Relaxed surfaces of CaHf2N3 (P-3m1)

Miller indices refer to the conventional cell with roughly a = 3.2 Å, c = 8.2 Å. A slab's termination, or an adsorbate's site, needn't be the most stable one. Unless it was free, the lattice is the bulk crystal's, which may come from another functional.

A (10-12) slab (5 Ca, 10 Hf and 15 N atoms), relaxed in r2SCAN:
30
Lattice="3.2455 0 0 0 9.9379 0 0 0 24.561" pbc="T T F"
Ca 0 6.787 7.545
N 1.623 4.842 7.562
N 1.623 1.776 7.696
Hf 0 3.455 7.748
Hf 0 0.193 7.84
N 1.623 8.674 7.754
N 0 3.34 9.817
N 0 0.214 9.939
Hf 1.623 1.829 10.008
Ca 1.623 5.218 9.983
N 0 7.021 10.047
Hf 1.623 8.483 10.011
Hf 0 0.224 12.247
N 1.623 1.744 12.17
Ca 0 3.579 12.28
Hf 0 6.933 12.314
N 1.623 8.547 12.28
N 1.623 5.413 12.391
N 0 0.136 14.514
Hf 1.623 8.612 14.55
Ca 1.623 1.939 14.578
Hf 1.623 5.328 14.553
N 0 6.944 14.622
N 0 3.817 14.744
Hf 0 6.965 16.721
Hf 0 3.702 16.813
N 1.623 8.421 16.807
N 1.623 5.381 16.865
Ca 0 0.37 17.016
N 1.623 2.315 16.999

A (0001) slab (4 Ca, 8 Hf and 12 N atoms), relaxed in r2SCAN:
24
Lattice="3.2455 0 0 0 5.6213 0 0 0 31.4106" pbc="T T F"
Ca 0 5.506 7.618
N 1.623 0.864 9.098
N 0 3.809 9.244
Hf 0 1.908 10.153
Hf 1.623 4.661 10.286
N 0 0.025 11.628
N 1.623 2.79 11.595
Hf 1.623 0.941 12.934
Hf 0 3.738 12.954
N 0 1.875 14.095
N 1.623 4.681 14.098
Ca 0 0 15.7
Ca 1.623 2.811 15.711
N 1.623 0.935 17.315
N 0 3.751 17.312
Hf 0 1.87 18.476
Hf 1.623 4.694 18.456
N 0 0.021 19.815
N 1.623 2.785 19.783
Hf 0 3.771 21.125
Hf 1.623 0.903 21.258
N 1.623 4.623 22.167
N 0 1.946 22.313
Ca 1.623 2.926 23.792

A (10-13) slab (12 Ca, 24 Hf and 36 N atoms), relaxed in r2SCAN:
72
Lattice="6.491 0 0 1.6227 11.7585 0 0 0 26.7737" pbc="T T F"
Ca 6.491 0.439 7.33
N 4.936 1.965 8.049
N 1.56 1.963 8.064
Hf 3.25 3.217 8.348
Hf 6.491 3.373 8.419
N 1.629 4.883 8.567
N 4.86 4.874 8.576
Hf 3.243 6.466 8.931
Hf 6.495 6.5 8.95
N 4.868 7.86 9.04
N 1.626 7.857 9.053
Ca 3.261 9.715 9.318
Ca 6.476 9.732 9.33
N 1.626 11.531 9.824
N 4.867 11.52 9.997
Hf 1.647 1.193 10.104
Hf 4.845 1.207 10.108
N 3.245 2.864 10.433
N 6.491 2.875 10.463
Hf 1.639 4.448 10.833
Hf 4.856 4.453 10.836
N 3.247 5.953 10.947
N 6.491 5.961 10.96
Ca 1.62 7.781 11.468
Ca 4.871 7.777 11.467
N 3.243 9.535 11.905
N 6.493 9.538 11.884
Hf 1.619 10.998 12.081
Hf 4.871 10.974 12.097
N 1.613 0.83 12.399
N 4.88 0.824 12.401
Hf 3.247 2.411 12.681
Hf 6.494 2.424 12.708
N 1.616 3.916 12.922
N 4.875 3.916 12.919
Ca 3.243 5.71 13.391
Ca 6.494 5.714 13.382
N 1.63 7.508 13.852
N 4.862 7.508 13.854
Hf 3.243 8.999 14.065
Hf 6.489 9.013 14.093
N 1.633 10.594 14.375
N 4.857 10.6 14.373
Hf 1.627 0.426 14.693
Hf 4.866 0.449 14.677
N 3.243 1.885 14.889
N 6.493 1.889 14.868
Ca 1.625 3.643 15.306
Ca 4.866 3.647 15.307
N 3.246 5.463 15.814
N 6.489 5.471 15.827
Hf 1.607 6.976 15.94
Hf 4.88 6.971 15.938
N 3.246 8.548 16.311
N 6.492 8.559 16.341
Hf 1.598 10.231 16.67
Hf 4.891 10.217 16.665
N 6.492 11.662 16.777
N 3.243 11.651 16.95
Ca 3.261 1.692 17.444
Ca 6.476 1.708 17.456
N 1.62 3.566 17.721
N 4.869 3.564 17.734
Hf 3.241 4.924 17.824
Hf 6.493 4.958 17.843
N 1.616 6.54 18.207
N 4.876 6.549 18.198
Hf 3.245 8.051 18.355
Hf 6.486 8.207 18.426
N 1.686 9.461 18.71
N 4.801 9.459 18.724
Ca 3.245 10.984 19.444

A (10-12) slab (4 Ca, 8 Hf and 12 N atoms), relaxed in RPBE:
24
Lattice="3.2834 0 0 0 10.0571 0 0 0 22.3314" pbc="T T F"
Ca 0 6.882 7.544
N 1.642 4.878 7.553
N 1.642 1.793 7.698
N 1.642 8.774 7.731
Hf 0 3.488 7.756
Hf 0 0.182 7.856
N 0 3.371 9.849
N 0 0.225 9.971
Hf 1.642 1.83 10.042
Ca 1.642 5.269 9.985
Hf 1.642 8.615 10.04
N 0 7.083 10.057
Hf 0 0.244 12.291
N 1.642 1.776 12.274
Ca 0 3.589 12.346
Hf 0 7.028 12.289
N 1.642 8.634 12.361
N 1.642 5.487 12.482
Hf 1.642 8.677 14.475
N 0 0.084 14.601
Hf 1.642 5.37 14.576
N 0 7.065 14.633
Ca 1.642 1.976 14.787
N 0 3.98 14.778

A (10-12) slab with O added as an adsorbate (8 Ca, 16 Hf, 24 N and 1 O atoms), relaxed in RPBE with the first 24 atoms held:
49
Lattice="6.5669 0 0 0 10.0571 0 0 0 22.3314" pbc="T T F"
N 1.642 4.878 6.303
N 4.925 4.878 6.303
Ca 0 6.882 6.294
Ca 3.283 6.882 6.294
N 1.642 1.793 6.448
N 4.925 1.793 6.448
Hf 0 3.488 6.506
Hf 3.283 3.488 6.506
N 1.642 8.774 6.481
N 4.925 8.774 6.481
Hf 0 0.182 6.606
Hf 3.283 0.182 6.606
N 0 3.371 8.599
N 3.283 3.371 8.599
N 0 0.225 8.721
N 3.283 0.225 8.721
Ca 1.642 5.269 8.735
Ca 4.925 5.269 8.735
Hf 1.642 1.83 8.792
Hf 4.925 1.83 8.792
N 0 7.083 8.807
N 3.283 7.083 8.807
Hf 1.642 8.615 8.79
Hf 4.925 8.615 8.79
N 1.642 1.753 10.968
N 4.925 1.776 10.99
Hf 0.025 0.249 11.089
Hf 3.259 0.249 11.089
Hf 0.024 7.047 11.077
Hf 3.259 7.047 11.077
N 1.642 8.647 11.061
N 4.925 8.633 11.117
Ca 0.022 3.579 11.156
Ca 3.261 3.579 11.156
N 1.642 5.499 11.273
N 4.925 5.502 11.263
N 3.361 0.139 13.219
N 6.489 0.139 13.219
Hf 4.925 8.694 13.23
Hf 1.642 5.377 13.378
Hf 4.925 5.389 13.364
N 3.289 7.097 13.403
N 6.562 7.097 13.403
Ca 4.925 1.999 13.553
N 3.29 4.007 13.582
N 6.56 4.007 13.582
Hf 1.642 8.81 13.749
Ca 1.642 1.8 14.091
O 1.642 9.762 15.361

A (10-12) slab with O added as an adsorbate (8 Ca, 16 Hf, 24 N and 1 O atoms), relaxed in RPBE with the first 24 atoms held:
49
Lattice="6.5669 0 0 0 10.0571 0 0 0 22.3314" pbc="T T F"
N 1.642 4.878 6.303
N 4.925 4.878 6.303
Ca 0 6.882 6.294
Ca 3.283 6.882 6.294
N 1.642 1.793 6.448
N 4.925 1.793 6.448
Hf 0 3.488 6.506
Hf 3.283 3.488 6.506
N 1.642 8.774 6.481
N 4.925 8.774 6.481
Hf 0 0.182 6.606
Hf 3.283 0.182 6.606
N 0 3.371 8.599
N 3.283 3.371 8.599
N 0 0.225 8.721
N 3.283 0.225 8.721
Ca 1.642 5.269 8.735
Ca 4.925 5.269 8.735
Hf 1.642 1.83 8.792
Hf 4.925 1.83 8.792
N 0 7.083 8.807
N 3.283 7.083 8.807
Hf 1.642 8.615 8.79
Hf 4.925 8.615 8.79
N 4.925 1.755 11.045
Hf 0.03 0.259 11.074
Hf 3.253 0.259 11.074
N 1.642 1.767 11.072
Ca 0.022 3.594 11.137
Ca 3.261 3.594 11.137
Hf 0.042 6.973 11.056
Hf 3.242 6.973 11.056
N 1.642 8.613 11.124
N 4.925 8.658 11.064
N 1.642 5.514 11.237
N 4.925 5.451 11.18
N 3.462 7.07 13.163
N 6.389 7.07 13.163
Hf 4.925 8.671 13.18
Hf 4.925 5.381 13.291
N 0.02 0.048 13.355
N 3.264 0.048 13.355
Hf 1.642 8.511 13.533
Ca 1.642 1.948 13.605
Ca 4.925 1.98 13.593
N 0.014 4.004 13.582
N 3.27 4.004 13.582
Hf 1.642 5.43 13.584
O 1.642 7.07 14.933

A (10-12) slab (8 Ca, 16 Hf and 24 N atoms), relaxed in RPBE with the first 24 atoms held:
48
Lattice="6.5669 0 0 0 10.0571 0 0 0 22.3314" pbc="T T F"
N 1.642 4.878 6.303
N 4.925 4.878 6.303
Ca 0 6.882 6.294
Ca 3.283 6.882 6.294
N 1.642 1.793 6.448
N 4.925 1.793 6.448
Hf 0 3.488 6.506
Hf 3.283 3.488 6.506
N 1.642 8.774 6.481
N 4.925 8.774 6.481
Hf 0 0.182 6.606
Hf 3.283 0.182 6.606
N 0 3.371 8.599
N 3.283 3.371 8.599
N 0 0.225 8.721
N 3.283 0.225 8.721
Ca 1.642 5.269 8.735
Ca 4.925 5.269 8.735
Hf 1.642 1.83 8.792
Hf 4.925 1.83 8.792
N 0 7.083 8.807
N 3.283 7.083 8.807
Hf 1.642 8.615 8.79
Hf 4.925 8.615 8.79
Hf 0 0.248 11.046
Hf 3.283 0.248 11.046
N 1.642 1.773 11.026
N 4.925 1.772 11.026
Hf 0 7.023 11.039
Hf 3.283 7.023 11.039
Ca 0 3.591 11.096
Ca 3.284 3.591 11.096
N 1.642 8.633 11.11
N 4.925 8.633 11.111
N 1.642 5.487 11.23
N 4.925 5.487 11.23
Hf 1.642 8.672 13.225
Hf 4.925 8.672 13.225
Hf 1.642 5.371 13.326
Hf 4.925 5.37 13.326
N 0 0.083 13.351
N 3.283 0.083 13.351
N 0 7.063 13.387
N 3.284 7.063 13.387
Ca 1.642 1.981 13.539
Ca 4.925 1.978 13.539
N 0 3.979 13.532
N 3.284 3.979 13.532
